Relaxed structures: Re(0001) on SrHfO3(001) (orthorhombic perovskite structure)

The metal film is strained to fit the substrate, and the learned potential PET-MAD placed it. DFT then relaxed the substrate's upper half and the film's two nearest planes, with the rest of the film rigid.

The substrate's slab alone (16 Hf, 48 O and 16 Sr atoms), relaxed in r2SCAN+rVV10:
80
Lattice="5.781 8.1393 0 -5.781 8.1393 0 0 0 30.027" pbc="T T F"
O -1.899 4.115 5.5
O -1.899 8.093 5.5
O 3.882 8.093 5.5
O -1.899 12.255 5.5
O 0.201 2.034 6.038
O 0.201 10.174 6.038
Sr -3.032 10.174 6.189
Sr 2.749 10.174 6.189
Sr -3.05 6.104 6.349
Sr 2.731 6.104 6.349
Hf -0.242 4.021 6.476
O 0.145 6.104 6.472
Hf -0.242 8.187 6.476
Hf 5.54 8.187 6.476
Hf -0.242 12.161 6.476
O 0.145 14.243 6.472
O 1.655 3.899 7.608
O -4.126 8.309 7.608
O 1.655 8.309 7.608
O 1.655 12.039 7.608
O -1.138 3.819 8.194
O -1.138 8.389 8.194
O 4.643 8.389 8.194
O -1.138 11.959 8.194
O -2.735 6.104 8.876
O 3.046 6.104 8.876
Sr 0.161 2.034 9.342
Hf 2.835 4.086 9.261
Sr -0.151 6.104 9.323
Hf -2.946 8.123 9.261
Hf 2.835 8.123 9.261
Sr 0.161 10.174 9.342
Hf 2.835 12.225 9.261
Sr -0.151 14.243 9.323
O -2.991 10.174 9.633
O 2.79 10.174 9.633
O 1.257 4.371 10.546
O -4.524 7.838 10.546
O 1.257 7.838 10.546
O 1.257 12.51 10.546
O -1.643 4.354 10.942
O -1.643 7.855 10.942
O 4.138 7.855 10.942
O -1.643 12.493 10.942
O -0.089 2.035 11.835
O -0.089 10.174 11.835
Sr -3.042 6.104 12.148
Sr 2.739 6.104 12.148
Sr -2.727 10.174 12.122
Sr 3.054 10.174 12.122
Hf -0.052 4.083 12.213
Hf -0.052 8.126 12.213
Hf 5.729 8.126 12.213
Hf -0.052 12.222 12.213
O 0.154 6.104 12.589
O 0.154 14.244 12.589
O 1.761 3.824 13.274
O -4.02 8.386 13.274
O 1.761 8.386 13.274
O 1.761 11.963 13.274
O -1.222 3.896 13.871
O -1.222 8.313 13.871
O 4.559 8.313 13.871
O -1.222 12.035 13.871
Hf 2.656 4.021 14.993
O -2.739 6.104 14.992
O 3.042 6.104 14.992
Hf -3.125 8.187 14.992
Hf 2.656 8.187 14.992
Hf 2.656 12.161 14.993
Sr -0.152 6.104 15.121
Sr -0.152 14.243 15.121
Sr -0.137 2.035 15.298
Sr -0.137 10.174 15.298
O -2.686 10.174 15.433
O 3.095 10.174 15.433
O 1.001 4.117 15.972
O -4.78 8.092 15.972
O 1.001 8.092 15.972
O 1.001 12.256 15.972

The strained film alone (56 Re atoms), relaxed in r2SCAN+rVV10:
56
Lattice="5.781 8.1393 0 -5.781 8.1393 0 0 0 30.027" pbc="T T F"
Re -1.041 2.778 18.356
Re 1.437 3.941 18.356
Re -3.105 4.522 18.356
Re -0.628 5.685 18.356
Re 1.85 6.848 18.356
Re -2.692 7.429 18.356
Re 4.327 8.011 18.356
Re -0.215 8.592 18.356
Re -4.757 9.173 18.356
Re 2.263 9.755 18.356
Re -2.279 10.336 18.356
Re 0.198 11.499 18.356
Re -1.867 13.243 18.356
Re 0.611 14.406 18.356
Re 0.51 2.587 20.431
Re -1.554 4.331 20.431
Re 0.923 5.493 20.431
Re -3.619 6.075 20.431
Re 3.401 6.656 20.431
Re -1.141 7.238 20.431
Re 1.336 8.4 20.431
Re -3.206 8.982 20.431
Re 3.814 9.563 20.431
Re -0.729 10.144 20.431
Re 1.749 11.307 20.431
Re -2.793 11.889 20.431
Re -0.316 13.051 20.431
Re 0.097 15.958 20.431
Re -1.105 2.792 22.677
Re 1.372 3.955 22.677
Re -3.17 4.537 22.677
Re -0.692 5.699 22.677
Re 1.785 6.862 22.677
Re -2.757 7.443 22.677
Re 4.263 8.025 22.677
Re -0.28 8.606 22.677
Re -4.822 9.188 22.677
Re 2.198 9.769 22.677
Re -2.344 10.35 22.677
Re 0.134 11.513 22.677
Re -1.931 13.257 22.677
Re 0.546 14.42 22.677
Re 0.409 2.599 24.902
Re -1.656 4.343 24.902
Re 0.822 5.505 24.902
Re -3.721 6.087 24.902
Re 3.299 6.668 24.902
Re -1.243 7.25 24.902
Re 1.235 8.412 24.902
Re -3.308 8.994 24.902
Re 3.712 9.575 24.902
Re -0.83 10.156 24.902
Re 1.648 11.319 24.902
Re -2.895 11.901 24.902
Re -0.417 13.063 24.902
Re -0.004 15.97 24.902
